Relaxed surfaces of KBiTe2 (R-3m)

Miller indices refer to the conventional cell with roughly a = 4.6 Å, c = 23.7 Å. A slab's termination, or an adsorbate's site, needn't be the most stable one. Unless it was free, the lattice is the bulk crystal's, which may come from another functional.

A (1 1 -2 12) slab (7 Bi, 7 K and 14 Te atoms), relaxed in r2SCAN+rVV10:
28
Lattice="7.8457 0 0 2.6152 12.2098 0 0 0 25.0903" pbc="T T F"
Te 7.894 4.031 7.867
K 6.653 7.223 7.93
Te 5.143 10.334 8.214
Bi 1.194 1.451 8.34
Te 3.861 2.174 9.233
K 2.695 5.474 9.396
Bi 7.504 11.486 9.621
Te 9.165 8.688 9.722
Te 7.788 0.568 10.859
Bi 3.856 9.823 10.921
K 6.498 3.793 10.967
Te 5.246 7.049 11.195
Te 6.536 11.086 12.348
K 2.615 2.127 12.545
Bi 7.846 8.232 12.545
Te 1.31 5.378 12.742
Te 2.6 9.414 13.895
K 6.578 0.461 14.124
Te 5.288 3.686 14.232
Bi 3.99 6.64 14.169
Te 6.526 7.775 15.368
Bi 8.188 4.978 15.469
K 5.15 10.99 15.694
Te 1.37 2.08 15.857
Bi 4.036 2.802 16.75
Te 2.703 6.129 16.876
Te 5.182 0.223 17.223
K 9.039 9.241 17.161

A (2 1 -3 10) slab (9 Bi, 9 K and 18 Te atoms), relaxed in r2SCAN+rVV10:
36
Lattice="9.7141 0 0 -2.1122 11.7969 0 0 0 26.6911" pbc="T T F"
Te 4.961 0.875 7.843
K 7.496 3.167 8.214
Bi 3.062 3.058 8.572
Te 0.487 5.317 8.748
Te 4.904 5.245 9.098
K 7.597 7.512 9.344
Bi 2.406 7.324 9.802
Te 0.521 9.637 10.052
Te 4.899 9.529 10.294
Bi 2.769 11.644 10.647
K 7.567 11.741 10.675
Te 2.644 2.177 11.302
Te 7.068 2.113 11.587
K -0.018 4.37 12.012
Bi 5.012 4.361 12.131
Te 2.665 6.53 12.657
Te 7.036 6.502 12.752
K 0 8.697 13.346
Bi 4.857 8.697 13.346
Te 2.678 10.891 13.939
Te 7.049 10.863 14.034
Bi 6.815 1.236 14.56
K 2.13 1.226 14.679
Te 4.758 3.483 15.104
Te -0.532 3.419 15.389
K 2.147 5.652 16.016
Bi 6.945 5.749 16.044
Te 4.815 7.864 16.398
Te -0.521 7.756 16.639
Bi 7.308 10.069 16.889
K 2.117 9.882 17.347
Te 6.923 0.351 17.594
Te 1.625 0.279 17.944
Bi 8.764 2.538 18.119
K 4.331 2.429 18.477
Te 6.865 4.721 18.848

A (1 1 -2 15) slab (16 Bi, 16 K and 32 Te atoms), relaxed in r2SCAN+rVV10:
64
Lattice="14.0341 0 0 1.462 15.6232 0 0 0 26.1744" pbc="T T F"
K 1.735 15.62 7.783
Te 3.346 1.143 8.303
Te 3.915 8.928 8.365
Te 10.045 10.842 8.619
Te 9.428 2.931 8.668
Bi 7.325 9.919 8.828
Bi 6.679 2.092 8.85
K 13.343 11.586 9.081
K 12.556 4.128 9.168
Te 2.526 12.872 9.579
Te 1.78 5.153 9.657
Bi 4.719 6.5 9.825
Te 7.75 7.219 9.792
Te 8.488 14.994 9.8
Bi 5.474 14.274 9.854
K 11.074 8.156 10.395
K 10.324 0.261 10.505
Te 13.649 1.344 10.891
Bi 2.562 2.497 10.92
Bi 3.301 10.253 10.959
Te 14.415 9.104 11.08
Te 5.609 3.464 11.234
Te 6.331 11.303 11.236
K 8.905 4.45 11.698
K 9.648 12.23 11.709
Te 12.209 5.472 12.323
Te 12.967 13.142 12.255
Bi 1.111 6.4 12.393
Bi 1.794 14.256 12.372
Te 4.149 7.488 12.5
Te 4.836 15.313 12.489
K 6.7 0.67 13.09
K 7.478 8.509 13.085
Te 10.03 1.691 13.674
Te 10.805 9.49 13.686
Bi 13.068 2.78 13.782
Bi 13.846 10.547 13.803
Te 1.97 3.708 13.852
Te 2.674 11.661 13.919
K 5.274 4.73 14.476
K 5.992 12.573 14.466
Te 8.57 5.716 14.941
Te 9.31 13.5 14.938
Te 13.798 0.075 15.095
Bi 12.34 14.55 15.215
Bi 11.616 6.683 15.255
Te 14.564 7.836 15.284
K 3.854 8.919 15.67
K 3.105 1.024 15.78
Bi 9.46 2.68 16.35
Bi 10.167 10.529 16.321
Te 6.429 1.961 16.382
Te 7.152 9.808 16.374
Te 12.399 4.027 16.517
Te 13.115 11.931 16.596
K 1.623 5.051 17.006
K 2.298 13.217 17.093
Bi 7.5 7.088 17.324
Bi 8.316 14.884 17.347
Te 4.751 6.249 17.507
Te 5.595 13.961 17.556
Te 10.263 0.252 17.809
Te 10.832 8.036 17.872
K 13.905 9.183 18.391

A (2 1 -3 10) slab (9 Bi, 9 K and 18 Te atoms), relaxed in r2SCAN+rVV10:
36
Lattice="9.7141 0 0 -2.1122 11.7969 0 0 0 27.276" pbc="T T F"
Te 5.9 2.968 7.705
K 3.284 4.966 8.446
Bi 7.689 4.862 8.71
Te 5.997 7.217 9.104
Te 0.794 7.127 9.399
K 3.348 9.48 9.456
Bi -1.53 9.158 10.15
Te 6.104 11.441 10.331
Te 0.696 11.411 10.654
K 5.513 1.829 10.881
Bi 0.589 1.586 11.328
Te 8.132 4.041 11.577
Te 2.832 3.935 11.822
Bi 0.736 6.067 12.192
K 5.471 6.163 12.346
Te 8.178 8.357 12.965
Te 2.821 8.349 13.068
Bi 0.633 10.549 13.638
K 5.49 10.549 13.638
Te 0.556 0.952 14.208
Te 4.913 0.944 14.311
K 7.62 3.138 14.93
Bi 2.641 3.234 15.084
Te 0.546 5.367 15.454
Te 4.96 5.26 15.699
Bi 2.788 7.715 15.948
K 7.578 7.473 16.395
Te 0.569 9.687 16.622
Te 4.875 9.658 16.945
Bi 4.908 0.143 17.126
K 7.631 11.618 17.82
Te 2.584 2.174 17.877
Te 7.095 2.084 18.172
Bi 5.402 4.439 18.566
K 0.093 4.336 18.83
Te 7.191 6.333 19.571
